Relaxed point defects in La2MoO6 (I41/acd)

Each is one defect in a periodic cell, named by the atoms that it adds and removes. Nearby atoms may have rearranged, and its site needn't be the most stable one. Unless it was free, the lattice is the bulk crystal's, which may come from another functional.

Mo in place of one O atom (La32Mo17O95, charge +2), loosely relaxed in r2SCAN:
144
Lattice="0 11.6004 0 11.6004 0 0 -2.9001 -2.9001 -16.0574" pbc="T T T"
O 1.516 5.827 -16.052
O 1.549 -2.857 -15.982
O 4.353 -0.093 -16.007
O 1.482 0.043 -15.979
O 4.383 2.838 -16.033
O 7.286 2.886 -16.02
O 1.471 2.957 -16.048
O -1.336 5.716 -15.939
O -1.35 8.656 -15.932
La 8.727 -1.46 -14.882
La 2.95 4.342 -14.859
La 5.827 1.409 -14.772
La -0.01 1.468 -14.809
La 8.732 4.312 -14.804
La 2.903 -1.417 -14.741
La 0.097 7.24 -14.698
La 5.825 7.222 -14.571
O 3.911 6.235 -13.265
O 7.734 8.263 -13.274
O 0.986 -0.471 -13.187
O 6.814 -0.493 -13.194
O -1.888 0.418 -13.227
O 3.853 0.514 -13.15
O 7.776 2.373 -13.155
O 1.91 2.47 -13.224
O -0.96 3.388 -13.223
O 4.827 3.373 -13.191
O 6.783 5.29 -13.214
O 4.858 9.183 -13.242
O 1.042 5.299 -13.145
O -1.92 6.326 -13.136
O 1.986 8.175 -13.099
O -0.982 9.207 -13.14
Mo 5.856 -1.483 -12.068
Mo 8.76 1.391 -12.052
Mo 2.857 1.5 -12.05
Mo 0.048 4.297 -12.055
Mo 5.765 4.371 -12.057
Mo 8.689 7.314 -12.053
Mo -0.035 -1.379 -12.03
Mo 2.971 7.173 -12.027
O 4.782 5.382 -10.96
O 7.719 6.303 -10.97
O 3.933 8.205 -10.957
O 6.833 9.124 -10.962
O 4.891 -0.528 -10.942
O -1.011 -0.395 -10.894
O 1.915 0.501 -10.924
O 7.753 0.462 -10.923
O -1.897 2.413 -10.944
O 3.852 2.452 -10.931
O 1.003 3.311 -10.92
O 6.725 3.413 -10.93
O -0.903 5.276 -10.931
O 1.975 6.27 -10.871
O -1.941 8.24 -10.898
O 0.922 9.242 -10.915
La 2.908 -1.455 -9.267
La 8.706 -1.417 -9.251
La 5.787 1.453 -9.294
La 8.707 4.357 -9.281
La 0.007 7.237 -9.251
La 5.79 7.275 -9.254
La -0.018 1.47 -9.234
La 2.868 4.357 -9.238
O 1.42 -0.011 -8.062
O 4.319 -0.001 -8.06
O 4.367 2.907 -8.08
O 7.274 2.902 -8.074
O 7.209 5.812 -8.086
O -1.408 8.716 -8.081
O 7.202 0.024 -8.043
O -1.442 2.924 -8.007
O 1.455 2.924 -8.004
O 4.293 5.825 -8.034
O 10.116 5.8 -8.037
O 1.495 8.688 -8.034
O 4.384 8.708 -7.997
O 7.278 8.732 -8.031
O 10.113 0.031 -7.935
O 1.402 5.801 -7.939
La 2.888 1.445 -6.833
La 8.633 1.483 -6.797
La 5.781 4.366 -6.848
La 2.896 7.255 -6.766
La 8.693 7.266 -6.824
La 0.009 10.134 -6.82
La 5.814 10.176 -6.786
La -0.037 4.341 -6.748
O 0.72 2.139 -5.284
O 7.965 -0.527 -5.218
O 4.776 0.544 -5.187
O 6.697 2.538 -5.194
O 3.888 3.312 -5.22
O 7.671 5.37 -5.196
O 10.59 6.333 -5.153
O 9.93 8.911 -5.205
O 3.873 9.298 -5.156
O 1.868 -0.385 -5.091
O 9.538 3.322 -5.099
O 4.798 6.207 -5.108
O 6.752 8.179 -5.112
O 0.973 8.288 -5.144
O 1.925 5.259 -4.94
O 10.628 -0.109 -4.516
Mo -0.397 7.691 -4.202
Mo 5.65 1.625 -4.072
Mo 2.969 4.238 -3.97
Mo 8.552 4.332 -4.046
Mo 5.809 7.178 -4.007
Mo 8.879 10.153 -3.999
Mo 2.936 10.261 -4.015
Mo 0.119 1.186 -3.907
O 6.644 0.668 -2.999
O 1.866 3.258 -2.973
O 3.943 -0.394 -2.88
O 10.686 2.198 -2.886
O 4.658 2.581 -2.879
O 7.576 3.386 -2.876
O 9.615 5.198 -2.918
O 6.806 6.225 -2.855
O 4.816 8.154 -2.903
O 2.071 9.208 -2.882
O 3.813 5.271 -2.777
O 10.21 8.968 -2.814
O 7.588 9.417 -2.832
O 1.207 0.421 -2.692
O 0.28 6.946 -2.737
La 8.666 1.564 -1.363
Mo 8.885 10.025 -1.372
La 0.005 4.33 -1.288
La 8.767 7.042 -1.295
La 5.704 10.153 -1.336
La 2.973 1.464 -1.185
La 5.785 4.336 -1.21
La 2.943 7.236 -1.247
La 0.339 10.059 -1.216
O 10.14 11.451 -0.389
O 7.504 11.359 -0.295
O 7.473 8.74 -0.222
O 1.452 5.747 -0.08
O 10.153 8.828 -0.053
O 1.45 2.864 -0.036
O 10.168 2.906 -0.038

Mo in place of one O atom (La32Mo17O95, charge +4, atomic moments summing to 1.8 μB), loosely relaxed in r2SCAN:
144
Lattice="0 11.6004 0 11.6004 0 0 -2.9001 -2.9001 -16.0574" pbc="T T T"
O 1.562 -2.845 -16.025
O 4.331 -0.016 -16.016
O 1.466 0.051 -15.999
O 7.248 0.095 -16.029
O -1.442 2.881 -16.005
O 1.453 2.943 -16.043
O 4.35 2.894 -16.049
O 7.27 3.036 -16.019
O -1.435 5.75 -16.017
O 1.473 5.836 -16.041
O -1.379 8.666 -16.019
La 8.734 -1.417 -14.901
La -0.003 1.452 -14.757
La 2.874 4.325 -14.815
La 2.864 -1.359 -14.738
La 5.805 1.482 -14.74
La 8.781 4.318 -14.741
La 0.031 7.257 -14.735
La 5.68 7.14 -14.287
O 7.704 8.21 -13.369
O 0.959 -0.499 -13.186
O 6.79 -0.48 -13.219
O -1.919 0.41 -13.234
O 7.754 2.385 -13.167
O 1.92 2.468 -13.212
O 4.787 3.326 -13.17
O -0.959 3.397 -13.189
O 6.739 5.233 -13.248
O 1.015 5.335 -13.151
O 3.799 6.211 -13.196
O 1.894 8.201 -13.158
O -1.037 9.19 -13.179
O 4.83 9.185 -13.248
O 3.863 0.505 -13.138
O -1.908 6.332 -13.147
Mo 5.843 -1.457 -12.08
Mo 8.726 1.378 -12.055
Mo 8.691 7.339 -12.088
Mo -0.062 -1.428 -12.046
Mo 2.881 1.508 -12.036
Mo 0.043 4.323 -12.033
Mo 5.778 4.277 -12.036
Mo 2.813 7.195 -12.023
O 4.836 5.309 -10.963
O 7.715 6.313 -11.038
O 3.842 8.173 -10.988
O 6.826 9.104 -11.032
O 4.891 -0.534 -10.924
O -1.004 -0.434 -10.905
O 7.731 0.425 -10.94
O 1.927 0.508 -10.935
O -1.918 2.368 -10.946
O 3.875 2.446 -10.899
O 1.002 3.329 -10.914
O 6.76 3.343 -10.914
O -0.938 5.277 -10.918
O 1.876 6.259 -10.857
O -1.963 8.266 -10.916
O 0.908 9.192 -10.941
La 2.9 -1.453 -9.274
La 5.783 1.447 -9.262
La 8.703 4.353 -9.276
La -0.015 7.227 -9.257
La 5.807 7.255 -9.262
La 8.722 -1.42 -9.228
La -0.012 1.439 -9.22
La 2.877 4.321 -9.228
O 7.217 0.023 -8.054
O 7.269 2.911 -8.051
O 4.319 5.798 -8.054
O 7.22 5.815 -8.07
O -1.404 8.703 -8.057
O 1.487 8.685 -8.056
O 4.391 8.699 -8.062
O 1.433 -0.029 -8.041
O 4.313 -0.01 -8.038
O -1.446 2.915 -8.04
O 1.468 2.885 -7.992
O 4.367 2.886 -8.019
O 1.401 5.781 -8.012
O 10.106 5.797 -8.029
O 7.284 8.716 -8.029
O 10.131 0.01 -7.9
La 2.892 1.412 -6.799
La 8.637 1.495 -6.808
La -0.033 4.342 -6.794
La 5.792 4.359 -6.827
La 2.903 7.24 -6.828
La 8.716 7.273 -6.808
La 0.042 10.085 -6.813
La 5.816 10.168 -6.811
O 0.566 2.015 -5.336
O 7.775 -0.424 -5.237
O 6.714 2.482 -5.163
O 3.849 3.357 -5.174
O 1.915 5.299 -5.166
O 7.721 5.418 -5.178
O 1.016 8.175 -5.161
O 3.954 9.172 -5.177
O 9.725 9.204 -5.248
O 1.917 -0.55 -5.086
O 4.81 0.475 -5.128
O 9.587 3.37 -5.087
O 4.85 6.303 -5.137
O 10.621 6.261 -5.124
O 6.839 8.302 -4.985
O 10.289 0.107 -4.16
Mo 8.847 10.283 -4.115
Mo 5.768 1.495 -4.032
Mo 2.877 4.32 -4.05
Mo 8.651 4.432 -4.04
Mo 0.026 7.234 -4.03
Mo 5.807 7.265 -3.999
Mo 2.976 10.109 -4.039
Mo -0.043 1.391 -3.805
O 1.802 3.256 -3.103
O 3.883 -0.486 -2.864
O 6.804 0.552 -2.932
O 4.789 2.439 -2.862
O 7.622 3.498 -2.909
O 9.663 5.328 -2.863
O 0.975 6.262 -2.863
O 6.77 6.283 -2.855
O 4.823 8.226 -2.851
O 10.675 8.267 -2.926
O 2.04 9.082 -2.91
O 10.69 2.545 -2.76
O 3.807 5.255 -2.838
O 1.113 0.539 -2.747
O 7.918 9.375 -2.665
La 8.677 1.816 -1.385
La 0.37 10.124 -1.373
La 8.682 7.069 -1.306
La 5.62 10.143 -1.31
La 2.968 1.495 -1.238
La 0.041 4.413 -1.243
La 5.745 4.369 -1.247
La 2.911 7.198 -1.248
Mo 8.805 10.241 -1.16
O 10.177 0.033 -0.729
O 7.599 11.463 -0.272
O 10.032 9.06 -0.245
O 7.417 8.847 -0.123
O 1.462 2.878 -0.049

Mo in place of one O atom (La32Mo17O95, charge +6), loosely relaxed in r2SCAN:
144
Lattice="0 11.6004 0 11.6004 0 0 -2.9001 -2.9001 -16.0574" pbc="T T T"
O 1.552 -2.823 -15.98
O 4.307 -0.023 -16.001
O 7.242 0.034 -16.05
O 1.447 0.065 -15.997
O -1.427 2.867 -16
O 1.457 2.946 -16.045
O 4.351 2.872 -16.027
O 7.286 3.036 -15.963
O -1.445 5.729 -16.006
O 1.449 5.843 -16.019
O -1.45 8.668 -16.035
La 8.797 -1.347 -14.786
La 2.866 4.323 -14.781
La 2.805 -1.303 -14.665
La 0.012 1.467 -14.725
La 5.806 1.46 -14.696
La 8.84 4.265 -14.664
La -0.001 7.262 -14.694
La 5.642 7.102 -14.254
O 7.702 8.204 -13.444
O 6.726 5.198 -13.268
O 4.82 9.192 -13.293
O 6.802 -0.482 -13.214
O -1.89 0.406 -13.203
O 7.77 2.365 -13.153
O 1.922 2.499 -13.195
O 4.775 3.3 -13.16
O -0.929 3.384 -13.159
O 3.768 6.194 -13.171
O 1.866 8.204 -13.156
O -1.037 9.197 -13.181
O 0.95 -0.482 -13.15
O 3.866 0.528 -13.112
O 1.021 5.358 -13.136
O -1.919 6.341 -13.135
Mo 5.841 -1.481 -12.1
Mo 8.665 7.364 -12.103
Mo -0.069 -1.429 -12.022
Mo 8.738 1.374 -12.024
Mo 2.897 1.551 -12.012
Mo 0.076 4.326 -12.008
Mo 5.777 4.252 -12.03
Mo 2.777 7.191 -12.016
O 7.698 6.324 -11.069
O 6.834 9.057 -11.085
O 4.853 5.292 -10.956
O 3.829 8.169 -11.012
O 4.91 -0.569 -10.926
O -1 -0.44 -10.878
O 7.74 0.415 -10.927
O 1.948 0.544 -10.925
O -1.913 2.367 -10.919
O 3.9 2.475 -10.87
O 1.033 3.341 -10.881
O 6.778 3.326 -10.918
O -0.928 5.267 -10.916
O 9.621 8.283 -10.932
O 0.91 9.19 -10.93
O 1.862 6.257 -10.829
La 2.884 -1.449 -9.289
La 5.787 1.459 -9.258
La 8.709 4.337 -9.289
La -0.009 7.228 -9.251
La 5.789 7.237 -9.272
La 8.719 -1.425 -9.225
La -0.001 1.449 -9.202
La 2.883 4.324 -9.188
O 4.304 0 -8.055
O 7.221 0.027 -8.05
O 7.219 5.792 -8.098
O -1.406 8.704 -8.054
O 4.363 8.697 -8.091
O 1.43 -0.029 -8.037
O -1.447 2.911 -8.031
O 4.381 2.887 -7.991
O 7.276 2.911 -8.035
O 1.403 5.794 -7.985
O 4.323 5.8 -8.008
O 10.115 5.785 -8.041
O 1.483 8.691 -8.04
O 7.262 8.7 -8.046
O 10.129 0.005 -7.897
O 1.47 2.889 -7.944
La 8.704 7.234 -6.875
La 5.776 10.164 -6.878
La 2.897 1.41 -6.79
La 8.656 1.497 -6.816
La -0.035 4.345 -6.786
La 5.806 4.354 -6.813
La 2.898 7.253 -6.813
La 0.044 10.102 -6.821
O 0.428 1.873 -5.285
O 9.688 9.097 -5.253
O 7.661 -0.458 -5.238
O 6.678 2.394 -5.154
O 3.858 3.367 -5.152
O 7.73 5.519 -5.151
O 5.06 6.512 -5.158
O 0.926 8.135 -5.151
O 1.986 -0.594 -5.127
O 4.753 0.408 -5.086
O 9.552 3.434 -5.12
O 1.922 5.31 -5.142
O 10.549 6.197 -5.08
O 4.064 9.181 -5.149
O 7.09 8.544 -4.839
O 10.132 -0.041 -4.303
Mo 8.621 10.062 -4.272
Mo 8.691 4.523 -4.051
Mo 3.068 10.145 -4.052
Mo 5.743 1.435 -4.011
Mo 2.899 4.344 -4.028
Mo -0.039 7.205 -4.007
Mo 5.95 7.408 -3.952
Mo -0.221 1.217 -3.808
O 1.868 3.324 -3.003
O 7.618 3.576 -2.968
O 2.121 9.074 -2.969
O 6.82 0.509 -2.915
O 3.881 5.332 -2.901
O 10.628 8.284 -2.914
O 3.885 -0.453 -2.789
O 1.071 0.492 -2.839
O 4.812 2.421 -2.84
O 10.647 2.507 -2.845
O 9.692 5.333 -2.782
O 0.952 6.285 -2.836
O 6.82 6.353 -2.823
O 4.898 8.28 -2.817
O 7.841 9.298 -2.573
O 10.13 -0.023 -1.566
La 8.628 1.953 -1.448
La 0.505 10.075 -1.439
Mo 8.837 10.274 -1.296
La 2.947 1.515 -1.239
La 0.06 4.396 -1.24
La 5.722 4.382 -1.249
La 8.68 7.025 -1.234
La 2.923 7.18 -1.249
La 5.573 10.156 -1.241
O 10.006 9.223 -0.361
O 7.772 11.444 -0.378
O 1.466 2.885 -0.008
O 7.446 8.88 -0.038

Mo in place of one O atom (La32Mo17O95, charge +8), loosely relaxed in r2SCAN:
144
Lattice="0 11.6004 0 11.6004 0 0 -2.9001 -2.9001 -16.0574" pbc="T T T"
O -1.451 5.786 -16.052
O -1.461 -0.033 -16.028
O 7.248 0.014 -16.005
O 4.338 2.87 -16.008
O 1.426 5.815 -15.96
O 4.335 5.753 -16.041
O -1.453 8.663 -15.97
O 1.454 8.716 -15.921
La 0.014 1.463 -14.878
La 8.683 4.335 -14.872
La 5.807 7.266 -14.894
La 8.66 -1.459 -14.816
La 2.939 -1.421 -14.822
La 5.786 1.433 -14.791
La 2.9 4.316 -14.812
La -0.019 7.239 -14.84
O 7.567 8.24 -13.287
O 1.064 -0.324 -13.217
O -1.874 0.383 -13.193
O 7.775 2.348 -13.164
O 1.861 2.435 -13.203
O -1.115 3.188 -13.234
O 6.853 5.382 -13.205
O 4.06 6.191 -13.209
O 4.672 9.034 -13.153
O 6.642 -0.611 -13.115
O 3.803 0.479 -13.104
O 4.852 3.475 -13.111
O 0.596 5.266 -12.756
O -1.959 6.482 -12.823
O 1.915 7.901 -12.816
O -0.655 9.173 -12.804
Mo 2.72 1.383 -12.059
Mo 8.827 1.443 -12.097
Mo 5.787 4.514 -12.067
Mo 5.711 -1.631 -12.038
Mo 8.343 7.332 -11.967
Mo 0.178 -1.153 -11.902
Mo -0.253 3.986 -11.877
Mo 3.215 7.101 -11.925
La -0.033 7.208 -11.175
O 7.828 0.52 -10.954
O 4.819 -0.63 -10.869
O 1.766 0.333 -10.879
O 3.701 2.332 -10.926
O -1.826 2.495 -10.917
O 0.92 3.107 -10.876
O 6.684 3.456 -10.942
O 4.75 5.449 -10.879
O 7.481 6.22 -10.855
O 6.789 8.996 -10.948
O -0.994 -0.306 -10.848
O 2.155 6.192 -10.788
O 4.026 8.228 -10.789
O 9.385 8.257 -10.842
O -1.07 5.076 -10.669
O 1.006 9.353 -10.724
La 8.611 -1.35 -9.374
La 5.756 1.408 -9.426
La 8.496 4.191 -9.397
La 2.962 4.233 -9.334
La 2.943 -1.461 -9.233
La -0.016 1.38 -9.24
La 5.758 7.23 -9.244
O 4.319 -0.013 -8.101
O 7.207 0.016 -8.139
O 7.224 2.839 -8.068
O 4.401 2.879 -8.126
O 0.829 5.926 -8.083
O -1.24 7.982 -8.136
O 7.329 8.735 -8.072
O 1.499 2.904 -8.04
O 10.115 2.93 -8.031
O 7.275 5.747 -8.014
O 1.401 -0.064 -7.921
O 10.096 -0.139 -7.886
O 4.218 5.759 -7.883
O 4.349 8.663 -7.9
O 1.381 8.566 -7.646
Mo 0.135 7.319 -7.26
La 2.998 1.434 -6.794
La 8.594 1.424 -6.775
La 5.784 4.236 -6.77
La 5.814 10.24 -6.796
La 0.029 3.951 -6.662
La 8.345 7.286 -6.68
La 0.014 -1.06 -6.426
La 3.322 7.247 -6.415
O -0.911 6.314 -5.951
O 0.711 7.952 -5.381
O 9.591 9.114 -5.26
O 7.69 -0.455 -5.203
O 4.827 0.459 -5.151
O 1.222 2.513 -5.182
O 3.901 3.326 -5.202
O 9.624 3.331 -5.22
O 1.871 5.229 -5.242
O 7.7 5.281 -5.235
O 6.864 8.442 -5.199
O 2.008 -0.378 -5.108
O 4.006 9.236 -5.08
O -0.791 0.756 -5.029
O 6.819 2.464 -5.03
O 5.106 6.415 -4.998
Mo 2.764 4.152 -4.102
Mo 8.763 4.415 -4.143
Mo 8.531 10.017 -4.107
Mo 5.788 1.435 -3.985
Mo -0.226 7.012 -4.012
Mo 3.002 10.238 -3.984
Mo 0.228 1.65 -3.871
Mo 6.019 7.454 -3.878
O 10.012 5.639 -3.496
O 1.944 9.183 -3.073
O 9.567 10.93 -3.054
O 3.67 5.179 -3.031
O 0.968 6.331 -2.995
O 10.678 8.207 -3.004
O 6.775 0.48 -2.876
O 4.823 2.414 -2.877
O 10.701 2.582 -2.892
O 1.78 3.195 -2.881
O 6.983 6.345 -2.908
O 7.571 9.046 -2.894
O 3.907 -0.454 -2.763
O 0.988 0.503 -2.779
O 7.984 3.638 -2.791
O 4.888 8.204 -2.76
La 8.702 1.457 -1.251
La 0.021 4.3 -1.159
La 5.807 4.35 -1.235
La 2.915 7.269 -1.22
La 8.657 7.269 -1.158
La 0.02 10.17 -1.223
La 5.795 10.17 -1.153
La 2.929 1.447 -1.149
O 10.167 0.043 -0.105
O 1.449 5.797 -0.065
O 4.362 5.838 -0.074
O 10.164 8.727 -0.061
O 7.268 0.002 -0.022
O 4.383 2.937 -0.02
O 7.262 2.881 -0.009
O 10.137 5.809 -0.027

Mo in place of one O atom (La32Mo17O95, charge +3, atomic moments summing to 0.9 μB), loosely relaxed in r2SCAN:
144
Lattice="0 11.6004 0 11.6004 0 0 -2.9001 -2.9001 -16.0574" pbc="T T T"
O 1.582 -2.855 -15.985
O 4.349 -0.094 -15.997
O 1.479 0.044 -15.981
O 4.377 2.835 -16.029
O 7.285 2.918 -16.005
O 1.468 2.953 -16.048
O 1.516 5.83 -16.05
O -1.337 8.653 -15.95
O -1.34 5.717 -15.932
La 8.749 -1.445 -14.895
La 5.822 1.422 -14.752
La -0.007 1.465 -14.798
La 2.934 4.325 -14.847
La 8.749 4.317 -14.777
La 2.881 -1.388 -14.711
La 0.095 7.242 -14.694
La 5.783 7.174 -14.489
O 3.893 6.217 -13.266
O 7.719 8.251 -13.332
O 4.859 9.179 -13.269
O 0.974 -0.471 -13.183
O 6.819 -0.495 -13.204
O -1.887 0.409 -13.24
O 7.783 2.369 -13.155
O 1.899 2.478 -13.221
O -0.952 3.392 -13.222
O 4.806 3.351 -13.184
O 6.759 5.262 -13.231
O -0.995 9.206 -13.153
O 3.849 0.523 -13.137
O 1.051 5.306 -13.136
O -1.921 6.337 -13.135
O 1.975 8.168 -13.095
Mo 5.864 -1.492 -12.086
Mo 8.764 1.379 -12.053
Mo 5.748 4.348 -12.053
Mo 8.677 7.335 -12.072
Mo -0.053 -1.379 -12.033
Mo 2.853 1.515 -12.043
Mo 0.059 4.293 -12.05
Mo 2.949 7.156 -12.022
O 4.773 5.371 -10.964
O 7.711 6.309 -11.005
O 3.927 8.191 -10.978
O 6.845 9.1 -10.998
O 4.904 -0.552 -10.948
O -1.025 -0.391 -10.897
O 1.917 0.508 -10.925
O 7.751 0.454 -10.93
O -1.895 2.404 -10.949
O 3.851 2.46 -10.918
O 1.009 3.306 -10.909
O 6.718 3.401 -10.932
O -0.897 5.271 -10.934
O 1.961 6.27 -10.85
O -1.955 8.251 -10.91
O 0.906 9.244 -10.922
La 2.901 -1.456 -9.277
La 5.779 1.45 -9.303
La 8.703 4.358 -9.295
La -0.003 7.239 -9.258
La 5.789 7.263 -9.26
La 8.706 -1.423 -9.249
La -0.016 1.463 -9.224
La 2.865 4.343 -9.22
O 1.423 -0.019 -8.056
O 4.312 -0.006 -8.065
O 7.198 0.024 -8.063
O 4.364 2.895 -8.066
O 7.268 2.904 -8.084
O 7.208 5.804 -8.093
O -1.409 8.713 -8.087
O 1.447 2.915 -7.979
O 10.149 2.925 -8.014
O 4.292 5.818 -8.029
O 10.113 5.797 -8.041
O 1.489 8.688 -8.032
O 4.375 8.701 -8.023
O 7.27 8.724 -8.042
O 10.114 0.026 -7.923
O 1.393 5.801 -7.943
La 2.889 1.432 -6.824
La 8.624 1.488 -6.82
La -0.047 4.349 -6.753
La 5.777 4.362 -6.847
La 2.896 7.253 -6.77
La 8.689 7.265 -6.834
La 0.01 10.121 -6.825
La 5.813 10.167 -6.808
O 7.926 -0.569 -5.284
O 0.649 2.074 -5.274
O 4.793 0.53 -5.183
O 6.701 2.526 -5.193
O 3.861 3.338 -5.222
O 7.666 5.377 -5.193
O 9.892 8.915 -5.228
O 3.909 9.272 -5.168
O 1.88 -0.433 -5.077
O 9.533 3.329 -5.087
O 4.817 6.241 -5.107
O 10.575 6.351 -5.132
O 6.818 8.201 -5.062
O 0.946 8.308 -5.113
O 1.904 5.294 -4.946
O 10.537 -0.108 -4.36
Mo -0.393 7.68 -4.154
Mo 5.684 1.593 -4.066
Mo 8.907 10.169 -4.077
Mo 2.948 4.262 -3.984
Mo 8.552 4.35 -4.039
Mo 5.838 7.187 -4
Mo 2.971 10.234 -4.025
Mo 0.059 1.23 -3.841
O 6.712 0.635 -3.013
O 1.85 3.258 -3.004
O 3.953 -0.395 -2.882
O 4.693 2.543 -2.883
O 7.573 3.395 -2.876
O 9.61 5.221 -2.908
O 4.86 8.172 -2.889
O 2.111 9.187 -2.878
O 10.686 2.306 -2.837
O 3.81 5.267 -2.779
O 6.814 6.217 -2.845
O 10.226 8.912 -2.815
O 7.686 9.463 -2.781
O 1.188 0.472 -2.692
O 0.337 6.905 -2.733
La 8.654 1.631 -1.362
La 0.01 4.356 -1.278
La 8.752 7.036 -1.285
La 5.688 10.146 -1.327
Mo 8.898 10.056 -1.33
La 2.99 1.474 -1.192
La 5.774 4.342 -1.216
La 2.943 7.226 -1.242
La 0.386 10.052 -1.246
O 10.193 -0.111 -0.612
O 7.585 11.334 -0.316
O 7.468 8.738 -0.22
O 1.453 5.754 -0.057
O 10.137 8.908 -0.054
O 1.458 2.868 -0.048
O 10.162 2.921 -0.022

Mo in place of one O atom (La32Mo17O95, charge +1, atomic moments summing to 0.9 μB), loosely relaxed in r2SCAN:
144
Lattice="0 11.6004 0 11.6004 0 0 -2.9001 -2.9001 -16.0574" pbc="T T T"
O 1.525 -2.859 -16.018
O 4.353 -0.103 -16.021
O 1.469 0.033 -16.001
O 4.362 2.809 -16.014
O 7.273 2.893 -16.012
O 1.459 2.951 -16.044
O -1.372 5.736 -15.975
O -1.366 8.668 -15.963
La 8.713 -1.472 -14.88
La 2.938 4.354 -14.852
La 2.903 -1.442 -14.787
La 5.816 1.401 -14.765
La -0.006 1.461 -14.81
La 8.721 4.341 -14.815
La 0.074 7.244 -14.738
La 5.823 7.226 -14.613
O 0.995 -0.482 -13.188
O 6.802 -0.503 -13.191
O -1.898 0.44 -13.225
O 3.863 0.499 -13.164
O 1.912 2.449 -13.213
O 7.765 2.391 -13.162
O -0.969 3.389 -13.216
O 4.839 3.384 -13.183
O 1.024 5.305 -13.153
O 6.792 5.306 -13.211
O -1.914 6.303 -13.156
O 3.904 6.258 -13.233
O 7.737 8.242 -13.246
O 4.844 9.177 -13.244
O 1.97 8.195 -13.131
O -0.969 9.196 -13.149
Mo 5.832 -1.483 -12.066
Mo 8.752 1.411 -12.056
Mo 2.871 1.48 -12.054
Mo 0.029 4.313 -12.053
Mo 5.794 4.367 -12.051
Mo 8.702 7.286 -12.054
Mo -0.009 -1.406 -12.035
Mo 2.953 7.209 -12.033
O 7.732 6.29 -10.956
O 6.808 9.136 -10.953
O 4.877 -0.513 -10.942
O -0.987 -0.419 -10.91
O 1.926 0.489 -10.925
O 7.754 0.462 -10.935
O -1.899 2.414 -10.935
O 3.858 2.443 -10.937
O 0.99 3.331 -10.922
O 6.746 3.399 -10.921
O -0.92 5.292 -10.925
O 4.815 5.366 -10.947
O 1.973 6.28 -10.884
O -1.929 8.229 -10.912
O 3.924 8.22 -10.947
O 0.946 9.215 -10.911
La 8.718 -1.432 -9.258
La 5.798 1.449 -9.289
La 8.706 4.345 -9.253
La 0.014 7.237 -9.257
La 2.927 -1.455 -9.245
La -0.011 1.46 -9.231
La 2.886 4.356 -9.24
La 5.803 7.271 -9.237
O 1.431 -0.011 -8.056
O 7.216 0.011 -8.07
O 4.378 2.904 -8.082
O 7.214 5.801 -8.061
O -1.395 8.706 -8.088
O 4.333 0 -8.044
O 10.123 0.013 -7.955
O -1.427 2.913 -7.998
O 1.468 2.921 -8.023
O 7.281 2.885 -8.045
O 1.415 5.801 -7.957
O 4.301 5.82 -8.024
O 10.125 5.796 -8.028
O 1.505 8.683 -8.025
O 4.398 8.7 -7.986
O 7.299 8.724 -8.028
La 2.895 1.446 -6.829
La 8.642 1.419 -6.761
La -0.024 4.347 -6.755
La 5.784 4.351 -6.837
La 2.901 7.26 -6.76
La 8.715 7.28 -6.8
La 0.004 10.123 -6.804
La 5.873 10.183 -6.743
O 7.907 -0.528 -5.262
O 0.779 2.202 -5.276
O 4.795 0.552 -5.198
O 6.711 2.542 -5.173
O 3.841 3.366 -5.245
O 7.674 5.366 -5.172
O 10.582 6.337 -5.153
O 9.936 8.925 -5.208
O 3.87 9.285 -5.152
O 1.871 -0.401 -5.115
O 9.555 3.328 -5.105
O 4.799 6.197 -5.084
O 6.758 8.163 -5.115
O 0.955 8.312 -5.12
O 1.903 5.307 -4.948
O 10.589 0.042 -4.649
Mo 5.687 1.594 -4.06
Mo -0.374 7.646 -4.147
Mo 2.94 4.275 -3.983
Mo 8.575 4.331 -4.035
Mo 5.812 7.182 -3.998
Mo 2.918 10.248 -4.023
Mo 8.966 10.185 -4.01
Mo 0.084 1.272 -3.932
O 6.67 0.659 -2.962
O 1.854 3.276 -2.982
O 3.926 -0.387 -2.903
O 10.677 2.272 -2.876
O 4.676 2.558 -2.906
O 7.604 3.387 -2.861
O 9.613 5.223 -2.904
O 4.81 8.153 -2.903
O 2.046 9.224 -2.862
O 3.798 5.265 -2.763
O 6.795 6.232 -2.832
O 0.401 6.825 -2.771
O 10.228 8.791 -2.81
O 7.568 9.489 -2.842
O 1.15 0.442 -2.744
La 8.686 1.541 -1.351
Mo 8.891 10.014 -1.42
La 5.711 10.138 -1.354
La 0.001 4.351 -1.272
La 8.729 7.041 -1.271
La 0.277 10.101 -1.251
La 2.947 1.467 -1.207
La 5.775 4.334 -1.209
La 2.915 7.24 -1.249
O 7.472 11.355 -0.298
O 10.129 11.478 -0.268
O 7.415 8.681 -0.143
O 10.132 8.825 -0.08
O 1.447 2.868 -0.033
O 10.167 2.916 -0.022
O 1.446 5.755 -0.049
O 4.389 8.725 -0.003
